Relaxed structures from a DFT study of CHNH adsorbed on Si-terminated hexagonal MoSi2(10-11)

They can include metastable forms and reference structures, such as a clean host or a free molecule. Learned potentials proposed many of the starting structures, and made any amorphous part.

A slab (CH2Mo18NSi42), relaxed in rev-vdW-DF2 with the first 27 atoms held:
64
Lattice="10.3614 0 0 -1.1248 10.3002 0 0 0 22.5" pbc="T T F"
Si 4.466 0.665 6
Si 9.451 2.389 6.018
Si 7.545 4.098 6
Si 2.169 5.822 6.018
Si 0.262 7.532 6
Si 5.248 9.255 6.018
Si 1.502 1.751 6.596
Si 4.58 5.184 6.596
Si 7.659 8.617 6.596
Si 7.383 1.099 7.139
Mo 5.476 2.832 7.148
Si 0.1 4.532 7.139
Mo 8.555 6.265 7.148
Si 3.179 7.965 7.139
Mo 1.273 9.699 7.148
Mo 9.818 0.487 7.717
Mo 2.536 3.92 7.717
Mo 5.614 7.354 7.717
Si 3.408 1.566 8.296
Mo 8.417 3.292 8.287
Si 6.487 4.999 8.296
Mo 1.134 6.726 8.287
Si -0.796 8.433 8.296
Mo 4.213 10.159 8.287
Si 0.491 2.657 8.839
Si 3.57 6.09 8.839
Si 6.649 9.524 8.839
Si 1.387 0.377 9.348
Si 6.367 2.111 9.434
Si 4.468 3.807 9.381
Si 9.447 5.526 9.431
Si 7.544 7.239 9.375
Si 2.151 8.948 9.405
Si 8.758 1.489 10.08
Si 1.505 4.917 10.099
Si 4.559 8.367 10.127
Si 4.239 0.805 10.521
Mo 2.373 2.553 10.485
Mo 5.411 5.994 10.49
Mo 8.465 9.433 10.498
Si 7.363 4.276 10.591
Si 0.057 7.685 10.569
Mo 6.675 0.237 11.199
Mo 9.82 3.623 11.185
Mo 2.507 7.055 11.201
Mo 8.329 6.484 11.611
Mo 1.007 9.893 11.556
Mo 5.319 3.022 11.654
Si 0.272 1.254 11.839
Si 3.44 4.721 11.87
Si 6.464 8.16 11.865
Si 0.372 5.872 12.248
Si 7.751 2.465 12.256
Si 3.322 9.288 12.278
Si 1.544 3.47 12.833
Si 6.296 5.166 12.844
Si 9.381 8.581 12.815
Si 8.76 0.044 12.862
Si 2.917 1.524 12.891
Si 4.616 6.931 12.855
N 5.426 0.253 13.189
C 4.783 1.585 13.357
H 4.843 10.255 14.009
H 5.016 1.999 14.346

A slab (CH2Mo18NSi42), relaxed in rev-vdW-DF2 with the first 27 atoms held:
64
Lattice="10.3614 0 0 -1.1248 10.3002 0 0 0 22.5" pbc="T T F"
Si 4.466 0.665 6
Si 9.451 2.389 6.018
Si 7.545 4.098 6
Si 2.169 5.822 6.018
Si 0.262 7.532 6
Si 5.248 9.255 6.018
Si 1.502 1.751 6.596
Si 4.58 5.184 6.596
Si 7.659 8.617 6.596
Si 7.383 1.099 7.139
Mo 5.476 2.832 7.148
Si 0.1 4.532 7.139
Mo 8.555 6.265 7.148
Si 3.179 7.965 7.139
Mo 1.273 9.699 7.148
Mo 9.818 0.487 7.717
Mo 2.536 3.92 7.717
Mo 5.614 7.354 7.717
Si 3.408 1.566 8.296
Mo 8.417 3.292 8.287
Si 6.487 4.999 8.296
Mo 1.134 6.726 8.287
Si -0.796 8.433 8.296
Mo 4.213 10.159 8.287
Si 0.491 2.657 8.839
Si 3.57 6.09 8.839
Si 6.649 9.524 8.839
Si 7.548 7.243 9.347
Si 1.389 0.37 9.394
Si 6.365 2.093 9.434
Si 4.463 3.807 9.374
Si 9.436 5.515 9.405
Si 2.159 8.987 9.431
Si 8.786 1.482 10.101
Si 1.471 4.946 10.147
Si 4.548 8.355 10.074
Mo 2.334 2.562 10.487
Mo 5.389 5.996 10.493
Si 0.04 7.653 10.526
Mo 8.531 9.415 10.489
Si 4.286 0.843 10.593
Si 7.336 4.253 10.567
Mo 6.742 0.189 11.191
Mo 9.785 3.63 11.191
Mo 2.469 7.125 11.201
Mo 5.244 3.055 11.61
Mo 8.286 6.458 11.561
Mo 1.124 9.906 11.644
Si 6.409 8.113 11.81
Si 0.359 1.287 11.867
Si 3.378 4.736 11.872
Si 7.652 2.451 12.248
Si 3.551 9.32 12.25
Si 0.244 5.846 12.358
Si 8.851 0.057 12.84
Si 3.209 1.749 12.838
Si 6.29 5.156 12.818
Si 1.522 3.499 12.853
Si 4.539 6.894 12.864
Si 9.004 8.366 12.889
C 1.222 7.217 13.207
N 0.452 8.486 13.344
H 1.816 7.01 14.106
H 0.622 8.918 14.258

A slab (CH2Mo18NSi42), relaxed in rev-vdW-DF2 with the first 27 atoms held:
64
Lattice="10.3614 0 0 -1.1248 10.3002 0 0 0 22.5" pbc="T T F"
Si 4.466 0.665 6
Si 9.451 2.389 6.018
Si 7.545 4.098 6
Si 2.169 5.822 6.018
Si 0.262 7.532 6
Si 5.248 9.255 6.018
Si 1.502 1.751 6.596
Si 4.58 5.184 6.596
Si 7.659 8.617 6.596
Si 7.383 1.099 7.139
Mo 5.476 2.832 7.148
Si 0.1 4.532 7.139
Mo 8.555 6.265 7.148
Si 3.179 7.965 7.139
Mo 1.273 9.699 7.148
Mo 9.818 0.487 7.717
Mo 2.536 3.92 7.717
Mo 5.614 7.354 7.717
Si 3.408 1.566 8.296
Mo 8.417 3.292 8.287
Si 6.487 4.999 8.296
Mo 1.134 6.726 8.287
Si -0.796 8.433 8.296
Mo 4.213 10.159 8.287
Si 0.491 2.657 8.839
Si 3.57 6.09 8.839
Si 6.649 9.524 8.839
Si 1.394 0.371 9.38
Si 6.353 2.099 9.421
Si 4.468 3.798 9.379
Si 9.445 5.532 9.425
Si 7.553 7.236 9.367
Si 2.167 8.979 9.438
Si 4.58 8.323 10.022
Si 8.767 1.483 10.062
Si 1.487 4.904 10.072
Mo 2.35 2.546 10.501
Mo 5.418 5.984 10.486
Mo 8.515 9.428 10.482
Si 7.36 4.273 10.581
Si 0.066 7.702 10.582
Si 4.259 0.807 10.66
Mo 6.729 0.2 11.142
Mo 2.496 7.056 11.139
Mo 9.788 3.64 11.174
Mo 5.278 3.054 11.622
Mo 8.334 6.489 11.606
Mo 1.024 9.876 11.691
Si 0.272 1.27 11.78
Si 3.389 4.729 11.824
Si 6.458 8.143 11.829
Si 7.685 2.402 12.21
Si 0.383 5.876 12.227
Si 3.644 9.18 12.279
Si 8.777 0.026 12.83
Si 1.449 3.499 12.823
Si 6.316 5.173 12.834
Si 4.567 6.859 12.846
Si 9.31 8.577 12.838
Si 3.345 2.128 12.95
C 2.358 9.553 13.54
N 2.838 0.487 13.627
H 2.086 0.527 14.323
H 2.054 8.801 14.274

A slab (CH2Mo18NSi42), relaxed in rev-vdW-DF2 with the first 27 atoms held:
64
Lattice="10.3614 0 0 -1.1248 10.3002 0 0 0 22.5" pbc="T T F"
Si 4.466 0.665 6
Si 9.451 2.389 6.018
Si 7.545 4.098 6
Si 2.169 5.822 6.018
Si 0.262 7.532 6
Si 5.248 9.255 6.018
Si 1.502 1.751 6.596
Si 4.58 5.184 6.596
Si 7.659 8.617 6.596
Si 7.383 1.099 7.139
Mo 5.476 2.832 7.148
Si 0.1 4.532 7.139
Mo 8.555 6.265 7.148
Si 3.179 7.965 7.139
Mo 1.273 9.699 7.148
Mo 9.818 0.487 7.717
Mo 2.536 3.92 7.717
Mo 5.614 7.354 7.717
Si 3.408 1.566 8.296
Mo 8.417 3.292 8.287
Si 6.487 4.999 8.296
Mo 1.134 6.726 8.287
Si -0.796 8.433 8.296
Mo 4.213 10.159 8.287
Si 0.491 2.657 8.839
Si 3.57 6.09 8.839
Si 6.649 9.524 8.839
Si 1.389 0.359 9.355
Si 6.345 2.13 9.43
Si 4.468 3.814 9.387
Si 9.434 5.531 9.425
Si 7.564 7.228 9.355
Si 2.155 8.972 9.413
Si 1.453 4.91 10.05
Si 8.75 1.476 10.078
Si 4.536 8.356 10.138
Mo 2.35 2.552 10.479
Mo 5.431 6.003 10.489
Mo 8.473 9.414 10.519
Si 4.269 0.811 10.615
Si 7.37 4.254 10.596
Si 0.079 7.699 10.586
Mo 6.687 0.248 11.069
Mo 9.791 3.586 11.172
Mo 2.511 7.043 11.19
Mo 5.271 3.091 11.644
Mo 8.373 6.466 11.606
Mo 1.06 9.928 11.593
Si 0.369 1.286 11.733
Si 6.508 8.078 11.735
Si 3.248 4.593 11.776
Si 0.401 5.812 12.24
Si 7.673 2.357 12.279
Si 3.352 9.178 12.34
Si 3.197 1.718 12.837
Si 6.427 5.181 12.823
Si -0.894 8.633 12.828
Si 1.422 3.386 12.891
Si 4.345 6.406 12.882
Si 7.521 10.205 12.921
C 4.915 9.803 13.142
N 6.073 8.892 13.359
H 5.95 0.25 13.942
H 6.101 8.361 14.245

A slab (CH2Mo18NSi42), relaxed in rev-vdW-DF2 with the first 27 atoms held:
64
Lattice="10.3614 0 0 -1.1248 10.3002 0 0 0 22.5" pbc="T T F"
Si 4.466 0.665 6
Si 9.451 2.389 6.018
Si 7.545 4.098 6
Si 2.169 5.822 6.018
Si 0.262 7.532 6
Si 5.248 9.255 6.018
Si 1.502 1.751 6.596
Si 4.58 5.184 6.596
Si 7.659 8.617 6.596
Si 7.383 1.099 7.139
Mo 5.476 2.832 7.148
Si 0.1 4.532 7.139
Mo 8.555 6.265 7.148
Si 3.179 7.965 7.139
Mo 1.273 9.699 7.148
Mo 9.818 0.487 7.717
Mo 2.536 3.92 7.717
Mo 5.614 7.354 7.717
Si 3.408 1.566 8.296
Mo 8.417 3.292 8.287
Si 6.487 4.999 8.296
Mo 1.134 6.726 8.287
Si -0.796 8.433 8.296
Mo 4.213 10.159 8.287
Si 0.491 2.657 8.839
Si 3.57 6.09 8.839
Si 6.649 9.524 8.839
Si 1.373 0.375 9.367
Si 6.356 2.101 9.423
Si 4.47 3.8 9.373
Si 9.445 5.54 9.425
Si 7.552 7.239 9.368
Si 2.154 8.98 9.435
Si 4.58 8.33 10.038
Si 8.772 1.483 10.08
Si 1.486 4.902 10.078
Mo 2.344 2.538 10.497
Mo 5.42 5.988 10.481
Mo 8.515 9.426 10.477
Si 7.357 4.274 10.579
Si 0.078 7.716 10.58
Si 4.277 0.791 10.655
Mo 6.728 0.2 11.147
Mo 9.782 3.64 11.176
Mo 2.5 7.042 11.164
Mo 5.27 3.056 11.609
Mo 8.333 6.495 11.608
Mo 1.034 9.929 11.648
Si 3.386 4.704 11.84
Si 6.445 8.147 11.817
Si 0.293 1.289 11.854
Si 7.67 2.401 12.221
Si 0.381 5.879 12.227
Si 3.515 9.122 12.307
Si 8.786 0.01 12.822
Si 1.42 3.479 12.824
Si 6.333 5.161 12.823
Si 4.569 6.83 12.837
Si 9.36 8.585 12.83
Si 3.272 1.964 12.866
C 3.038 0.136 13.665
N 3.12 9.767 13.891
H 2.409 0.279 14.556
H 3.614 9.81 14.784
